Relaxed crystal structures

Zr8FeRh3 (C222), relaxed in r2SCAN:
{"group": "C222", "cell": {"a": 5.547, "b": 9.161, "c": 9.299}, "sites": [["Zr", "4k", 0.25, 0.25, 0.0867], ["Zr", "4k", 0.25, 0.25, 0.4147], ["Zr", "8l", 0.249, 0.0826, 0.7507], ["Fe", "2a", 0, 0, 0], ["Rh", "2b", 0, 0.5, 0], ["Rh", "2c", 0.5, 0, 0.5], ["Rh", "2d", 0, 0, 0.5]]}

Zr4FeRh (I422), relaxed in r2SCAN:
{"group": "I422", "cell": {"a": 6.618, "c": 5.348}, "sites": [["Zr", "8j", 0.1628, 0.6628, 0.25], ["Fe", "2a", 0, 0, 0], ["Rh", "2b", 0, 0, 0.5]]}
